Relaxed crystal structures

AcInO3 (P63cm), relaxed in r2SCAN:
{"group": "P6_3cm", "cell": {"a": 6.843, "c": 12.422}, "sites": [["Ac", "2a", 0, 0, 0.273], ["Ac", "4b", "1/3", "2/3", 0.2489], ["In", "6c", 0.3338, 0, 0.008], ["O", "6c", 0.3185, 0, 0.1733], ["O", "6c", 0.6517, 0, 0.3429], ["O", "2a", 0, 0, 0.4925], ["O", "4b", "1/3", "2/3", 0.0188]]}
